Relaxed point defects in CaY2O4 (Fd-3m)

Each is one defect in a periodic cell, named by the atoms that it adds and removes. Nearby atoms may have rearranged, and its site needn't be the most stable one. Unless it was free, the lattice is the bulk crystal's, which may come from another functional.

One interstitial Ho atom (Ca8HoO32Y16, charge +3), loosely relaxed in r2SCAN:
57
Lattice="0 0 9.5997 0 -9.5997 0 9.5997 0 0" pbc="T T T"
O 7.032 -9.477 0.128
O 4.933 -7.042 0.119
O 2.581 -4.676 0.128
Ho 5.162 -4.655 0.144
O 0.173 -2.568 0.126
Ca 1.2 -8.409 1.189
O 7.038 -7.329 2.242
O 0.174 -4.678 2.234
O 2.399 -2.539 2.267
Ca 5.226 -2.522 2.278
O 4.922 -0.051 2.251
Y 7.286 -9.545 2.42
Y 4.795 -7.287 2.438
O 4.741 -4.855 2.383
Y 2.374 -4.826 2.412
Y 0.006 -2.403 2.399
O 2.557 -7.098 2.499
O 9.515 -0.137 2.531
O 7.362 -2.202 2.599
Ca 8.352 -5.96 3.534
Ca 3.348 -1.065 3.736
Y 2.301 -7.193 4.748
O 4.642 -7.066 4.652
O 2.573 -4.931 4.682
O 9.517 -2.272 4.665
O 7.294 -0.123 4.682
Y 9.534 -9.577 4.826
Y 4.802 -4.855 4.827
O 4.921 -2.554 4.755
O 0.051 -7.3 4.883
O 7.03 -4.674 4.92
Y 7.289 -2.383 4.853
O 2.164 -9.418 4.983
Ca 5.982 -8.41 5.99
Ca 1.201 -3.614 5.994
O 2.137 -7.435 6.967
O 0.052 -9.519 7.103
Y 7.279 -4.834 7.118
O 7.038 -2.562 7.066
Y 4.796 -2.363 7.111
Y 9.521 -7.25 7.152
Y 2.302 -0.055 7.209
O 7.287 -7.09 7.313
O 9.504 -4.95 7.345
O 2.558 -2.305 7.306
O 4.641 -0.15 7.333
O 4.933 -4.686 7.362
Ca 3.315 -6.206 8.2
Ca 8.349 -1.269 8.441
O 7.266 -4.97 9.429
Y 4.805 -9.577 9.548
O 9.505 -7.054 9.453
O 4.741 -2.418 9.549
O 2.573 -0.121 9.473
Y 7.279 -7.281 9.569
Y 9.558 -4.802 9.598
Y 2.373 -2.391 9.578

One interstitial Ho atom (Ca8HoO32Y16, charge +1), loosely relaxed in r2SCAN:
57
Lattice="0 0 9.5997 0 -9.5997 0 9.5997 0 0" pbc="T T T"
O 7.045 -9.491 0.121
O 4.943 -7.12 0.088
O 2.613 -4.691 0.113
O 0.172 -2.571 0.128
Ho 5.13 -4.648 0.154
Ca 1.202 -8.399 1.189
O 7.058 -7.316 2.249
O 0.17 -4.674 2.232
Ca 5.233 -2.563 2.239
O 2.391 -2.521 2.285
O 4.945 -0.026 2.292
Y 7.249 -9.549 2.426
Y 4.805 -7.224 2.406
O 4.707 -4.851 2.447
Y 2.385 -4.818 2.411
Y 0.012 -2.393 2.41
O 2.54 -7.092 2.493
O 9.508 -0.127 2.525
O 7.392 -2.203 2.596
Ca 8.359 -5.959 3.538
Ca 3.428 -1.054 3.749
O 4.598 -7.112 4.685
O 2.54 -4.924 4.678
O 9.509 -2.277 4.675
O 7.306 -0.108 4.693
Y 9.536 -9.581 4.822
Y 2.33 -7.203 4.753
Y 4.793 -4.827 4.812
O 4.945 -2.508 4.776
Y 7.249 -2.375 4.848
O 0.05 -7.302 4.885
O 7.044 -4.679 4.904
O 2.156 -9.438 4.967
Ca 5.957 -8.411 5.989
Ca 1.202 -3.615 6.001
O 2.131 -7.433 6.973
O 0.052 -9.518 7.101
Y 7.241 -4.841 7.115
O 7.059 -2.552 7.079
Y 9.529 -7.249 7.154
Y 4.806 -2.396 7.179
Y 2.334 -0.054 7.204
O 7.299 -7.106 7.295
O 9.491 -4.948 7.343
O 4.942 -4.715 7.282
O 2.541 -2.315 7.314
O 4.6 -0.117 7.288
Ca 3.419 -6.244 8.161
Ca 8.358 -1.265 8.442
O 7.276 -4.974 9.424
O 9.492 -7.056 9.454
O 2.54 -0.126 9.484
Y 4.793 -9.592 9.573
Y 7.241 -7.28 9.56
Y 9.542 -4.805 9.596
Y 2.387 -2.392 9.586
O 4.711 -2.355 9.552

One interstitial Ho atom (Ca8HoO32Y16, charge -1, atomic moments summing to 1.3 μB), loosely relaxed in r2SCAN:
57
Lattice="0 0 9.5997 0 -9.5997 0 9.5997 0 0" pbc="T T T"
Y 7.112 -7.335 0.017
Y 2.182 -2.45 0.009
O 4.895 -7.565 0.07
Y 9.471 -4.912 0.085
O 2.042 -4.662 0.096
Y 4.663 -0.105 0.11
Ca 7.071 -2.562 0.248
O 9.442 -2.53 0.153
O 7.003 -0.157 0.151
Ca 1.109 -8.446 1.262
Ho 5.217 -4.127 1.492
O 7.146 -7.562 2.179
O 2.103 -2.551 2.229
O 4.843 -9.548 2.341
O 9.537 -4.706 2.314
Y 4.788 -7.195 2.42
Y 2.204 -4.904 2.47
Y 9.529 -2.46 2.534
Y 7.092 -0.068 2.517
O 2.433 -7.152 2.585
O 7.277 -2.324 2.577
O 9.398 -0.199 2.554
O 5.983 -5.346 2.967
Ca 8.084 -5.965 3.577
Ca 3.573 -1.394 3.598
O 4.61 -7.131 4.728
O 2.459 -4.968 4.722
Y 9.596 -9.542 4.763
Y 2.396 -7.214 4.828
Y 4.811 -4.821 4.76
O 9.434 -2.255 4.777
O 7.297 -0.137 4.782
O 2.26 -9.519 4.943
O 0.076 -7.297 4.924
Y 7.159 -2.413 4.924
O 4.932 -2.497 5.087
O 7.159 -4.576 5.182
Ca 1.115 -3.686 6.049
Ca 5.882 -8.454 6.068
O 0.171 -9.379 6.999
O 2.24 -7.333 7.122
O 4.834 -4.736 7.121
Y 2.399 -9.591 7.2
Y 9.576 -7.144 7.169
Y 7.073 -4.879 7.29
Y 4.665 -2.497 7.253
O 7.277 -7.153 7.356
O 9.367 -4.93 7.422
O 6.995 -2.53 7.358
O 2.406 -2.298 7.362
O 4.614 -0.224 7.417
Ca 8.516 -1.002 8.192
Ca 3.558 -6.029 8.59
O 9.389 -7.158 9.471
O 2.402 -0.196 9.499
O 7.167 -4.908 9.579
O 4.602 -2.439 9.57

One interstitial Ho atom (Ca8HoO32Y16, atomic moments summing to 0.7 μB), loosely relaxed in r2SCAN:
57
Lattice="0 0 9.5997 0 -9.5997 0 9.5997 0 0" pbc="T T T"
O 7.062 -9.49 0.134
O 4.92 -7.139 0.079
O 2.606 -4.693 0.114
Ho 5.113 -4.662 0.139
O 0.166 -2.557 0.14
Ca 1.197 -8.4 1.182
O 0.166 -4.662 2.244
Ca 5.221 -2.562 2.24
O 7.066 -7.315 2.259
O 2.4 -2.522 2.285
O 4.934 -0.018 2.295
Y 7.244 -9.55 2.421
Y 4.808 -7.213 2.401
Y 2.395 -4.823 2.406
Y 0.014 -2.396 2.405
O 2.536 -7.098 2.491
O 4.727 -4.85 2.451
O 9.512 -0.124 2.532
O 7.385 -2.198 2.6
Ca 8.363 -5.949 3.539
Ca 3.431 -1.054 3.748
Y 2.334 -7.2 4.749
O 4.607 -7.113 4.685
O 2.524 -4.93 4.679
O 9.513 -2.27 4.676
O 7.299 -0.108 4.693
Y 9.534 -9.581 4.822
Y 4.796 -4.828 4.817
O 4.934 -2.507 4.784
Y 7.244 -2.381 4.847
O 0.051 -7.306 4.878
O 7.061 -4.667 4.906
O 2.162 -9.438 4.965
Ca 5.961 -8.407 5.996
Ca 1.198 -3.62 6.002
O 2.134 -7.439 6.966
O 0.051 -9.525 7.098
Y 7.238 -4.826 7.138
O 7.067 -2.542 7.08
Y 9.519 -7.251 7.153
Y 4.81 -2.403 7.189
Y 2.334 -0.056 7.205
O 7.288 -7.099 7.302
O 9.507 -4.969 7.325
O 4.92 -4.724 7.262
O 2.538 -2.315 7.309
O 4.607 -0.119 7.288
Ca 3.405 -6.242 8.161
Ca 8.361 -1.263 8.452
O 9.507 -7.074 9.433
O 7.27 -4.972 9.427
O 2.526 -0.127 9.476
Y 4.798 -9.585 9.573
Y 7.238 -7.259 9.575
Y 9.56 -4.809 9.591
Y 2.395 -2.4 9.583
O 4.729 -2.352 9.552

One interstitial Ho atom (Ca8HoO32Y16, charge +2, atomic moments summing to 0.7 μB), loosely relaxed in r2SCAN:
57
Lattice="0 0 9.5997 0 -9.5997 0 9.5997 0 0" pbc="T T T"
O 7.038 -9.487 0.126
O 4.938 -7.096 0.121
O 2.583 -4.678 0.127
O 0.166 -2.569 0.125
Ho 5.16 -4.634 0.168
Ca 1.197 -8.406 1.19
O 7.047 -7.323 2.246
O 0.166 -4.678 2.234
Ca 5.246 -2.572 2.23
O 2.397 -2.533 2.272
O 4.932 -0.035 2.266
Y 7.266 -9.547 2.423
Y 4.796 -7.26 2.425
O 4.707 -4.881 2.443
Y 2.372 -4.826 2.414
Y 0.006 -2.4 2.401
O 2.542 -7.1 2.502
O 9.511 -0.132 2.53
O 7.383 -2.191 2.608
Ca 8.355 -5.961 3.537
Ca 3.401 -1.066 3.736
O 4.623 -7.089 4.673
O 2.551 -4.93 4.683
O 9.512 -2.272 4.669
O 7.302 -0.115 4.688
Y 9.539 -9.578 4.824
Y 2.319 -7.198 4.758
Y 4.796 -4.841 4.812
O 4.931 -2.536 4.768
O 0.054 -7.302 4.887
O 7.037 -4.676 4.91
Y 7.267 -2.38 4.851
O 2.168 -9.429 4.974
Ca 5.973 -8.412 5.99
Ca 1.198 -3.613 5.996
O 2.143 -7.427 6.977
O 0.055 -9.516 7.102
Y 7.259 -4.837 7.114
O 7.048 -2.556 7.073
Y 4.797 -2.378 7.141
Y 9.53 -7.246 7.157
Y 2.319 -0.047 7.206
O 7.294 -7.099 7.303
O 9.498 -4.947 7.342
O 4.939 -4.684 7.306
O 2.543 -2.303 7.305
O 4.623 -0.129 7.311
Ca 3.39 -6.211 8.192
Ca 8.353 -1.266 8.441
O 7.276 -4.99 9.409
O 9.498 -7.057 9.456
O 4.709 -2.358 9.522
O 2.551 -0.121 9.476
Y 4.796 -9.589 9.56
Y 7.259 -7.284 9.565
Y 9.554 -4.805 9.596
Y 2.373 -2.39 9.579
